Relaxed structures from a DFT study of interstitial Ar at the coherent twin boundary on (111) in Ge (Fd-3m)

They can include metastable forms, forms that only their symmetry keeps from distorting, and reference structures, such as a clean host or a free molecule. Many lattices were held, and may come from another functional. Learned potentials proposed many of the starting structures, and made any amorphous part.

A periodic cell with the fault and a point defect at one site (1 Ar and 240 Ge atoms), relaxed in r2SCAN:
241
Lattice="12.0491 -6.9566 0 0 13.9131 0 0 0 32.8123" pbc="T T T"
Ge 6.027 3.48 2.244
Ge 6.027 -3.463 2.444
Ge 10.043 -3.476 2.441
Ge 3.999 -0.025 2.423
Ge 8.054 -0.025 2.423
Ge 1.977 3.478 2.422
Ge 10.076 3.477 2.422
Ge 0.013 6.952 2.444
Ge 4.004 6.989 2.422
Ge 8.049 6.989 2.422
Ge 12.04 6.952 2.444
Ge 2.01 10.437 2.441
Ge 3.956 2.285 3.211
Ge 8.099 2.285 3.212
Ge 6.027 5.874 3.212
Ge 8.036 -4.617 3.263
Ge 12.036 -4.644 3.263
Ge 10.059 -1.167 3.263
Ge 6.027 -1.147 3.268
Ge 2.02 5.795 3.268
Ge 10.035 5.794 3.267
Ge 0.019 9.27 3.262
Ge 4.019 9.296 3.263
Ge 1.996 12.747 3.262
Ar 6.027 3.482 4.904
Ge 8.05 -4.605 5.723
Ge 12.016 -4.639 5.723
Ge 6.026 -1.188 5.733
Ge 10.062 -1.187 5.723
Ge 1.983 5.814 5.733
Ge 10.068 5.814 5.733
Ge 0.036 9.275 5.723
Ge 4.003 9.308 5.723
Ge 1.99 12.727 5.723
Ge 3.853 2.225 5.787
Ge 8.2 2.225 5.789
Ge 6.026 5.991 5.789
Ge 10.027 -5.788 6.556
Ge 4.003 -2.306 6.556
Ge 8.05 -2.306 6.556
Ge 1.886 1.09 6.601
Ge 6.027 1.095 6.6
Ge 10.168 1.089 6.602
Ge 0.004 4.621 6.556
Ge 3.96 4.674 6.6
Ge 8.093 4.674 6.601
Ge 2.027 8.126 6.556
Ge 6.027 8.263 6.602
Ge 0.001 11.578 6.556
Ge 10.038 -5.796 9.039
Ge 4.015 -2.315 9.038
Ge 8.036 -2.315 9.039
Ge 0.003 4.635 9.039
Ge 2.013 8.117 9.039
Ge -0.001 11.591 9.038
Ge 1.985 1.146 9.068
Ge 6.025 1.139 9.064
Ge 10.066 1.146 9.068
Ge 3.999 4.649 9.065
Ge 8.052 4.649 9.065
Ge 6.026 8.144 9.068
Ge 8.041 -4.628 9.874
Ge 12.037 -4.635 9.874
Ge 6.025 -1.172 9.879
Ge 10.045 -1.171 9.874
Ge 4.009 2.315 9.854
Ge 8.04 2.315 9.854
Ge 1.997 5.803 9.88
Ge 6.024 5.805 9.854
Ge 10.052 5.804 9.88
Ge 0.012 9.278 9.874
Ge 4.008 9.285 9.874
Ge 2.004 12.742 9.874
Ge 8.038 -4.635 12.326
Ge 12.045 -4.636 12.326
Ge 6.025 -1.17 12.329
Ge 10.042 -1.165 12.326
Ge 4.013 2.316 12.31
Ge 8.037 2.316 12.31
Ge 2 5.801 12.329
Ge 6.025 5.801 12.31
Ge 10.05 5.801 12.329
Ge 0.005 9.277 12.326
Ge 4.012 9.278 12.326
Ge 2.008 12.748 12.326
Ge 10.041 -3.479 13.148
Ge 0.005 0.002 13.143
Ge 4.016 -0.002 13.133
Ge 8.032 -0.002 13.133
Ge 12.044 0.002 13.143
Ge 2.007 3.478 13.133
Ge 6.024 3.477 13.12
Ge 10.041 3.478 13.133
Ge 4.015 6.956 13.133
Ge 8.033 6.956 13.132
Ge 2.008 10.434 13.148
Ge 6.024 10.428 13.143
Ge 10.041 -3.48 15.599
Ge 0.002 0 15.596
Ge 4.016 -0.002 15.589
Ge 8.032 -0.002 15.588
Ge 12.046 0 15.596
Ge 2.008 3.476 15.589
Ge 6.024 3.476 15.579
Ge 10.04 3.476 15.588
Ge 4.016 6.955 15.589
Ge 8.032 6.955 15.588
Ge 2.008 10.433 15.599
Ge 6.024 10.43 15.595
Ge 8.031 -2.32 16.407
Ge 2.009 1.158 16.408
Ge 6.023 1.158 16.401
Ge 10.038 1.158 16.408
Ge 0 4.636 16.407
Ge 4.016 4.634 16.401
Ge 8.03 4.635 16.401
Ge 12.047 4.636 16.407
Ge 2.007 8.112 16.407
Ge 6.023 8.111 16.408
Ge 10.04 8.112 16.407
Ge 4.016 11.593 16.407
Ge 8.031 -2.321 18.861
Ge 2.009 1.158 18.862
Ge 6.024 1.158 18.858
Ge 10.039 1.158 18.862
Ge 0 4.635 18.861
Ge 4.017 4.635 18.858
Ge 8.031 4.635 18.857
Ge 12.048 4.635 18.861
Ge 2.008 8.112 18.861
Ge 6.024 8.112 18.862
Ge 10.04 8.112 18.861
Ge 4.017 11.592 18.861
Ge 12.048 -4.641 19.674
Ge 6.023 -1.161 19.675
Ge 10.039 -1.163 19.674
Ge 4.016 2.316 19.675
Ge 8.03 2.316 19.675
Ge 2.008 5.793 19.675
Ge 6.023 5.793 19.675
Ge 10.038 5.793 19.675
Ge -0.001 9.272 19.674
Ge 4.015 9.272 19.674
Ge 8.032 9.272 19.674
Ge 2.007 12.75 19.674
Ge 6.025 -1.161 22.127
Ge 10.041 -1.162 22.126
Ge 0.001 2.318 22.126
Ge 4.018 2.318 22.127
Ge 8.032 2.318 22.127
Ge 2.009 5.795 22.127
Ge 6.025 5.794 22.127
Ge 10.041 5.795 22.127
Ge 0.001 9.274 22.126
Ge 4.016 9.273 22.126
Ge 8.034 9.273 22.126
Ge 2.01 12.751 22.126
Ge 10.041 -3.481 22.946
Ge 0.001 -0.002 22.942
Ge 4.016 -0.002 22.945
Ge 8.032 -0.002 22.945
Ge 12.047 -0.002 22.942
Ge 2.008 3.476 22.945
Ge 6.024 3.476 22.949
Ge 10.04 3.476 22.945
Ge 4.016 6.954 22.945
Ge 8.032 6.954 22.945
Ge 2.008 10.432 22.946
Ge 6.024 10.431 22.942
Ge 10.041 -3.479 25.422
Ge 0.005 0.001 25.416
Ge 4.018 -0.002 25.42
Ge 8.033 -0.002 25.42
Ge 12.045 0.001 25.417
Ge 2.009 3.478 25.42
Ge 6.025 3.477 25.425
Ge 10.042 3.478 25.42
Ge 4.016 6.955 25.42
Ge 8.034 6.955 25.42
Ge 2.009 10.434 25.422
Ge 6.025 10.429 25.417
Ge 8.035 -4.64 26.24
Ge 2.011 -1.159 26.24
Ge 6.026 -1.166 26.232
Ge 10.041 -1.159 26.24
Ge 0.003 2.319 26.24
Ge 4.017 2.318 26.241
Ge 8.036 2.317 26.241
Ge 2.004 5.8 26.232
Ge 6.026 5.798 26.241
Ge 10.048 5.8 26.232
Ge 0 9.276 26.24
Ge 4.018 9.273 26.24
Ge 2.013 -1.158 28.693
Ge 6.026 -1.173 28.681
Ge 10.038 -1.158 28.693
Ge 0.004 2.322 28.693
Ge 4.016 2.318 28.694
Ge 8.036 2.318 28.694
Ge 12.048 2.322 28.693
Ge 1.998 5.804 28.681
Ge 6.026 5.8 28.694
Ge 10.054 5.804 28.681
Ge 4.017 9.272 28.693
Ge 8.035 9.272 28.693
Ge 10.048 -5.794 29.507
Ge 8.035 -2.324 29.507
Ge 12.046 -2.315 29.507
Ge 6.027 1.144 29.488
Ge 2.009 1.159 29.513
Ge 10.044 1.16 29.514
Ge 4.004 4.646 29.487
Ge 8.049 4.647 29.488
Ge 2.005 8.119 29.507
Ge 6.027 8.118 29.513
Ge 0.007 11.598 29.507
Ge 4.019 11.589 29.507
Ge 6.027 1.133 31.936
Ge 3.994 4.653 31.936
Ge 8.059 4.653 31.937
Ge 10.05 -5.792 31.963
Ge 8.034 -2.325 31.963
Ge 12.044 -2.313 31.964
Ge 2.009 1.16 31.972
Ge 10.045 1.16 31.972
Ge 2.003 8.121 31.963
Ge 6.027 8.12 31.971
Ge 0.009 11.6 31.963
Ge 4.019 11.588 31.963
Ge 6.027 3.48 32.64
Ge 6.028 -3.476 32.794
Ge 10.044 -3.476 32.791
Ge 0.003 0.002 32.794
Ge 4.017 -0.009 32.778
Ge 8.038 -0.009 32.778
Ge 2 3.484 32.778
Ge 10.055 3.484 32.778
Ge 0.003 6.959 32.794
Ge 4.011 6.966 32.778
Ge 8.044 6.967 32.778
Ge 2.011 10.437 32.791

A periodic cell with the fault and a point defect at one site (1 Ar and 240 Ge atoms), relaxed in r2SCAN:
241
Lattice="12.0491 -6.9566 0 0 13.9131 0 0 0 32.8123" pbc="T T T"
Ar 2.012 1.165 1.625
Ge 8.068 0 2.449
Ge 12.036 0.033 2.449
Ge 10.023 3.453 2.45
Ge 4.032 6.99 2.449
Ge 8 6.956 2.449
Ge 6.045 10.41 2.449
Ge 10.016 -3.461 2.458
Ge 4.18 -0.091 2.518
Ge 6.051 3.496 2.458
Ge 2.009 3.669 2.518
Ge 11.89 6.867 2.517
Ge 2.009 10.408 2.458
Ge 11.992 -4.6 3.323
Ge 6.148 -1.227 3.326
Ge 10.059 -1.149 3.277
Ge 8.033 2.305 3.278
Ge 12.037 2.332 3.277
Ge 4.077 2.356 3.325
Ge 9.922 5.73 3.325
Ge 6.011 5.807 3.277
Ge 2.01 5.942 3.326
Ge 4.033 9.289 3.277
Ge 8.036 9.261 3.277
Ge 2.01 12.689 3.323
Ge 10.044 -1.156 5.737
Ge 8.034 2.316 5.737
Ge 12.046 2.322 5.737
Ge 6.022 5.801 5.737
Ge 4.02 9.278 5.737
Ge 8.032 9.273 5.736
Ge 12.031 -4.626 5.764
Ge 6.05 -1.172 5.77
Ge 4.034 2.33 5.765
Ge 2.008 5.827 5.771
Ge 10.017 5.784 5.77
Ge 2.008 12.734 5.763
Ge 2.009 1.161 6.546
Ge 4.028 -2.323 6.572
Ge 8.053 -2.329 6.58
Ge 6.036 1.154 6.573
Ge 10.042 1.161 6.56
Ge 8.015 4.628 6.58
Ge 12.039 4.633 6.572
Ge 0.002 4.652 6.573
Ge 4.017 4.652 6.573
Ge 2.009 8.14 6.58
Ge 6.026 8.118 6.56
Ge 10.031 8.111 6.572
Ge 4.023 -2.321 9.047
Ge 2.009 1.16 9.026
Ge 6.03 1.155 9.047
Ge 10.042 1.159 9.039
Ge 0.002 4.644 9.047
Ge 4.016 4.645 9.047
Ge 12.044 4.636 9.047
Ge 6.025 8.117 9.039
Ge 10.037 8.111 9.047
Ge 8.044 -2.325 9.052
Ge 8.023 4.632 9.053
Ge 2.009 8.128 9.053
Ge 2.008 -1.159 9.854
Ge 6.031 -1.164 9.864
Ge 10.044 -1.157 9.868
Ge 0.001 2.318 9.854
Ge 4.015 2.318 9.853
Ge 8.034 2.314 9.868
Ge 12.045 2.319 9.868
Ge 2.008 5.804 9.864
Ge 6.022 5.8 9.868
Ge 10.034 5.793 9.864
Ge 4.02 9.276 9.868
Ge 8.032 9.27 9.868
Ge 2.009 -1.16 12.308
Ge 6.028 -1.161 12.316
Ge 10.043 -1.159 12.319
Ge 0.002 2.317 12.308
Ge 4.017 2.317 12.307
Ge 8.035 2.316 12.319
Ge 2.01 5.798 12.316
Ge 6.025 5.798 12.319
Ge 10.04 5.795 12.316
Ge -0.001 9.274 12.319
Ge 4.019 9.275 12.319
Ge 8.033 9.273 12.319
Ge 6.026 -3.479 13.132
Ge 10.043 -3.481 13.127
Ge 4.016 -0.002 13.124
Ge 8.033 -0.003 13.132
Ge 2.009 3.477 13.124
Ge 6.024 3.476 13.126
Ge 10.04 3.477 13.133
Ge 0.001 6.955 13.132
Ge 4.016 6.956 13.132
Ge 8.033 6.954 13.133
Ge 2.008 10.435 13.127
Ge 0 13.911 13.125
Ge 6.026 -3.479 15.585
Ge 10.043 -3.481 15.582
Ge 0.001 -0.002 15.581
Ge 4.017 -0.002 15.58
Ge 8.034 -0.002 15.586
Ge 2.01 3.476 15.58
Ge 6.025 3.476 15.581
Ge 10.042 3.477 15.586
Ge 0.002 6.954 15.585
Ge 4.017 6.955 15.586
Ge 8.034 6.954 15.586
Ge 2.009 10.434 15.582
Ge 8.034 -2.322 16.399
Ge 2.009 1.157 16.397
Ge 6.024 1.157 16.398
Ge 10.041 1.157 16.398
Ge 0.001 4.634 16.398
Ge 4.016 4.635 16.398
Ge 8.032 4.635 16.399
Ge 2.008 8.115 16.399
Ge 6.025 8.114 16.398
Ge 10.042 8.113 16.399
Ge 0.001 11.593 16.399
Ge 4.016 11.593 16.398
Ge 8.034 -2.322 18.853
Ge 2.009 1.157 18.853
Ge 6.025 1.157 18.853
Ge 10.042 1.157 18.851
Ge 0.001 4.635 18.853
Ge 4.017 4.635 18.853
Ge 8.033 4.635 18.853
Ge 2.009 8.115 18.853
Ge 6.025 8.114 18.851
Ge 10.042 8.114 18.854
Ge 0.001 11.592 18.854
Ge 4.016 11.593 18.853
Ge 6.025 -1.162 19.666
Ge 10.041 -1.161 19.666
Ge 0 2.316 19.669
Ge 4.016 2.316 19.668
Ge 8.034 2.315 19.666
Ge 2.008 5.795 19.666
Ge 6.024 5.796 19.665
Ge 10.04 5.794 19.667
Ge -0.001 9.272 19.666
Ge 4.017 9.272 19.665
Ge 8.032 9.272 19.666
Ge 2.008 12.751 19.669
Ge 6.025 -1.161 22.118
Ge 10.04 -1.159 22.117
Ge 0 2.318 22.121
Ge 4.018 2.318 22.121
Ge 8.036 2.317 22.117
Ge 2.009 5.796 22.118
Ge 6.027 5.798 22.117
Ge 10.042 5.795 22.119
Ge -0.001 9.271 22.117
Ge 4.018 9.272 22.117
Ge 8.031 9.274 22.117
Ge 2.009 12.751 22.121
Ge 10.036 -3.478 22.931
Ge 4.017 -0.003 22.938
Ge 8.031 -0.001 22.938
Ge 2.008 3.478 22.938
Ge 6.029 3.479 22.931
Ge 10.042 3.477 22.939
Ge -0.001 6.953 22.939
Ge 4.017 6.953 22.937
Ge 8.034 6.956 22.938
Ge 12.048 6.954 22.94
Ge 2.008 10.427 22.931
Ge 6.023 10.433 22.938
Ge 10.029 -3.472 25.403
Ge 4.018 -0.002 25.415
Ge 8.03 0.002 25.414
Ge 12.047 -0.004 25.415
Ge 2.008 3.48 25.414
Ge 6.036 3.485 25.403
Ge 10.044 3.478 25.415
Ge 4.018 6.952 25.414
Ge 8.035 6.959 25.414
Ge 12.047 6.955 25.415
Ge 2.008 10.42 25.403
Ge 6.021 10.435 25.414
Ge 8.029 -4.635 26.234
Ge 12.036 -4.63 26.214
Ge 6.026 -1.16 26.238
Ge 10.036 -1.157 26.233
Ge 4.031 2.327 26.213
Ge 8.038 2.322 26.234
Ge 2.009 5.798 26.238
Ge 6.031 5.8 26.233
Ge 10.041 5.796 26.239
Ge 0.001 9.27 26.234
Ge 4.017 9.269 26.233
Ge 2.009 12.737 26.214
Ge 8.025 -4.633 28.687
Ge 12.024 -4.623 28.66
Ge 6.026 -1.16 28.694
Ge 10.033 -1.155 28.687
Ge 4.04 2.333 28.659
Ge 8.039 2.324 28.687
Ge 2.008 5.8 28.693
Ge 6.031 5.801 28.687
Ge 10.038 5.796 28.694
Ge 0 9.268 28.687
Ge 4.015 9.268 28.687
Ge 2.007 12.726 28.66
Ge 2.008 1.16 29.363
Ge 8.033 -2.318 29.518
Ge 12.041 -2.31 29.5
Ge 6.035 1.163 29.501
Ge 10.041 1.161 29.515
Ge 4.025 4.646 29.5
Ge 8.033 4.638 29.518
Ge 12.047 4.628 29.501
Ge 2.009 8.117 29.518
Ge 6.025 8.117 29.515
Ge 10.03 8.12 29.501
Ge 4.019 11.584 29.5
Ge 2.008 1.162 31.777
Ge 8.044 -2.323 31.98
Ge 12.035 -2.286 31.957
Ge 6.057 1.157 31.957
Ge 10.041 1.161 31.977
Ge 8.021 4.633 31.98
Ge 12.03 4.613 31.957
Ge 4.03 4.669 31.957
Ge 2.009 8.131 31.979
Ge 6.025 8.118 31.977
Ge 10.008 8.114 31.957
Ge 4.036 11.569 31.957
Ge 4.08 -0.035 32.748
Ge 2.008 3.554 32.747
Ge 11.988 6.923 32.747
Ge 6.041 -3.485 32.798
Ge 10.051 -3.481 32.802
Ge 8.049 -0.006 32.799
Ge 6.016 3.475 32.802
Ge 10.027 3.471 32.799
Ge 0.001 6.977 32.798
Ge 4.018 6.976 32.798
Ge 8.018 6.95 32.799
Ge 2.009 10.448 32.802

A periodic cell with the fault and a point defect at one site (1 Ar and 240 Ge atoms), relaxed in r2SCAN:
241
Lattice="12.0491 -6.9566 0 0 13.9131 0 0 0 32.8123" pbc="T T T"
Ge 6.005 -3.468 2.421
Ge 10.037 -3.478 2.436
Ge 4.019 0.001 2.435
Ge 8.033 -0.001 2.44
Ge 2.011 3.479 2.435
Ge 6.043 3.488 2.421
Ge 10.041 3.474 2.436
Ge 0 6.934 2.421
Ge 4.016 6.956 2.44
Ge 8.03 6.958 2.435
Ge 2.007 10.431 2.436
Ge 0 -0.001 2.452
Ge 8.01 -4.625 3.222
Ge 4.039 2.331 3.222
Ge 0 9.249 3.222
Ge 2.016 -1.164 3.258
Ge 6.024 -1.155 3.26
Ge 10.038 -1.163 3.26
Ge 0 2.327 3.258
Ge 8.037 2.317 3.26
Ge 2.012 5.794 3.26
Ge 6.025 5.801 3.26
Ge 10.034 5.793 3.258
Ge 4.013 9.273 3.26
Ge 7.945 -4.588 5.665
Ge 10.031 -1.172 5.718
Ge 6.018 -1.147 5.719
Ge -0.001 2.341 5.71
Ge 8.046 2.316 5.719
Ge 4.102 2.368 5.665
Ge 2.016 5.785 5.718
Ge 6.029 5.809 5.719
Ge 10.02 5.785 5.71
Ge -0.001 9.174 5.665
Ge 4.001 9.273 5.718
Ge 2.027 12.741 5.71
Ge 9.914 -5.724 6.501
Ge 4.025 -2.325 6.542
Ge 8.016 -2.304 6.543
Ge 10.035 1.136 6.543
Ge 2.135 1.232 6.501
Ge 6.047 1.166 6.543
Ge 0 4.648 6.543
Ge 8.024 4.632 6.542
Ge 4.033 4.653 6.543
Ge 2.013 8.093 6.543
Ge 6.002 8.122 6.543
Ge 0 11.447 6.501
Ar -0.001 13.912 7.785
Ge 4.025 -2.324 9.026
Ge 8.016 -2.304 9.026
Ge 10.035 1.136 9.026
Ge 6.047 1.166 9.026
Ge 0 4.648 9.026
Ge 8.024 4.632 9.026
Ge 4.034 4.653 9.025
Ge 2.013 8.093 9.025
Ge 6.002 8.122 9.026
Ge 9.913 -5.724 9.068
Ge 2.135 1.232 9.068
Ge 0 11.446 9.068
Ge 6.018 -1.147 9.85
Ge 8.046 2.317 9.85
Ge 2.016 5.785 9.85
Ge 6.029 5.809 9.85
Ge 4.001 9.273 9.85
Ge 10.032 -1.172 9.85
Ge 12.048 2.218 9.903
Ge -0.001 2.341 9.859
Ge 4.102 2.368 9.903
Ge 10.02 5.785 9.859
Ge 7.945 9.324 9.903
Ge 2.027 12.741 9.859
Ge 8.011 -4.625 12.347
Ge 2.016 -1.164 12.31
Ge 6.025 -1.155 12.308
Ge 10.038 -1.162 12.309
Ge 0 2.327 12.31
Ge 4.039 2.331 12.347
Ge 8.037 2.317 12.308
Ge 2.012 5.794 12.308
Ge 6.025 5.801 12.308
Ge 10.034 5.793 12.31
Ge 0 9.249 12.347
Ge 4.013 9.274 12.308
Ge 6.006 -3.468 13.147
Ge 10.037 -3.477 13.133
Ge 0 0 13.116
Ge 4.019 0.001 13.133
Ge 8.033 0 13.128
Ge 2.011 3.479 13.133
Ge 6.042 3.488 13.147
Ge 10.041 3.475 13.133
Ge 0 6.935 13.147
Ge 4.016 6.956 13.128
Ge 8.029 6.958 13.133
Ge 2.007 10.431 13.133
Ge 6.015 -3.472 15.599
Ge 10.039 -3.477 15.59
Ge 0 0.001 15.576
Ge 4.018 0.002 15.59
Ge 8.033 0 15.586
Ge 2.011 3.479 15.589
Ge 6.035 3.484 15.599
Ge 10.042 3.477 15.589
Ge 0 6.945 15.599
Ge 4.017 6.957 15.586
Ge 8.032 6.958 15.59
Ge 2.008 10.433 15.59
Ge 10.042 -5.798 16.401
Ge 4.01 -2.315 16.413
Ge 8.03 -2.318 16.406
Ge 2.007 1.159 16.401
Ge 6.026 1.161 16.406
Ge 10.041 1.157 16.405
Ge 0 4.63 16.413
Ge 4.019 4.639 16.406
Ge 8.039 4.641 16.413
Ge 2.008 8.113 16.405
Ge 6.022 8.118 16.406
Ge 0 11.596 16.401
Ge 10.042 -5.797 18.859
Ge 4.014 -2.316 18.867
Ge 8.033 -2.318 18.862
Ge 2.008 1.16 18.859
Ge 6.026 1.16 18.862
Ge 10.041 1.159 18.862
Ge 0.001 4.635 18.867
Ge 4.018 4.639 18.862
Ge 8.036 4.64 18.867
Ge 2.009 8.116 18.862
Ge 6.025 8.117 18.862
Ge 0.001 11.596 18.859
Ge 8.033 -4.638 19.676
Ge 2.006 -1.158 19.679
Ge 6.024 -1.159 19.679
Ge 10.041 -1.16 19.679
Ge 0 2.317 19.68
Ge 4.016 2.319 19.676
Ge 8.033 2.319 19.679
Ge 2.008 5.797 19.679
Ge 6.025 5.798 19.679
Ge 10.043 5.799 19.68
Ge 0 9.276 19.676
Ge 4.016 9.276 19.678
Ge 8.035 -4.637 22.13
Ge 2.009 -1.158 22.132
Ge 6.026 -1.158 22.132
Ge 10.042 -1.158 22.132
Ge 0.001 2.319 22.132
Ge 4.017 2.32 22.13
Ge 8.034 2.32 22.132
Ge 2.01 5.798 22.132
Ge 6.026 5.798 22.132
Ge 10.043 5.799 22.132
Ge 0.001 9.277 22.13
Ge 4.018 9.277 22.132
Ge 6.026 -3.478 22.951
Ge 10.042 -3.478 22.951
Ge 0.001 0.001 22.952
Ge 4.017 0.001 22.951
Ge 8.033 0.001 22.952
Ge 2.009 3.479 22.951
Ge 6.025 3.479 22.951
Ge 10.042 3.479 22.951
Ge 0.001 6.958 22.951
Ge 4.017 6.957 22.951
Ge 8.034 6.957 22.951
Ge 2.009 10.436 22.951
Ge 6.026 -3.478 25.428
Ge 10.042 -3.478 25.428
Ge 0.001 0 25.427
Ge 4.017 0 25.428
Ge 8.033 0 25.428
Ge 2.009 3.478 25.428
Ge 6.025 3.478 25.428
Ge 10.042 3.479 25.428
Ge 0.001 6.958 25.428
Ge 4.017 6.957 25.428
Ge 8.034 6.957 25.428
Ge 2.009 10.435 25.428
Ge 8.035 -4.637 26.25
Ge 2.009 -1.158 26.247
Ge 6.026 -1.158 26.247
Ge 10.043 -1.159 26.248
Ge 0.002 2.319 26.247
Ge 4.018 2.319 26.249
Ge 8.034 2.32 26.248
Ge 2.01 5.798 26.247
Ge 6.026 5.798 26.247
Ge 10.043 5.799 26.248
Ge 0.001 9.277 26.25
Ge 4.018 9.276 26.247
Ge 8.033 -4.638 28.704
Ge 2.006 -1.158 28.7
Ge 6.024 -1.159 28.701
Ge 10.041 -1.16 28.701
Ge 0 2.317 28.7
Ge 4.016 2.319 28.704
Ge 8.034 2.319 28.701
Ge 2.009 5.797 28.701
Ge 6.025 5.798 28.701
Ge 10.043 5.799 28.701
Ge 0 9.276 28.704
Ge 4.016 9.276 28.701
Ge 10.043 -5.797 29.521
Ge 4.014 -2.317 29.513
Ge 8.033 -2.318 29.518
Ge 2.009 1.16 29.521
Ge 6.026 1.16 29.518
Ge 10.042 1.159 29.518
Ge 0.001 4.635 29.513
Ge 4.018 4.639 29.517
Ge 8.037 4.64 29.513
Ge 2.009 8.116 29.518
Ge 6.024 8.117 29.517
Ge 0.001 11.596 29.521
Ge 10.042 -5.798 31.979
Ge 4.009 -2.315 31.967
Ge 8.03 -2.318 31.974
Ge 2.007 1.158 31.979
Ge 6.027 1.161 31.974
Ge 10.041 1.157 31.974
Ge 0 4.629 31.967
Ge 4.019 4.638 31.974
Ge 8.039 4.641 31.967
Ge 2.007 8.113 31.974
Ge 6.022 8.117 31.974
Ge 0 11.596 31.979
Ge 6.015 -3.472 32.781
Ge 10.039 -3.478 32.791
Ge 0.001 0 32.804
Ge 4.019 0.002 32.791
Ge 8.033 0 32.794
Ge 2.011 3.479 32.791
Ge 6.035 3.484 32.781
Ge 10.042 3.476 32.791
Ge 0 6.945 32.781
Ge 4.017 6.957 32.794
Ge 8.032 6.958 32.791
Ge 2.008 10.433 32.791
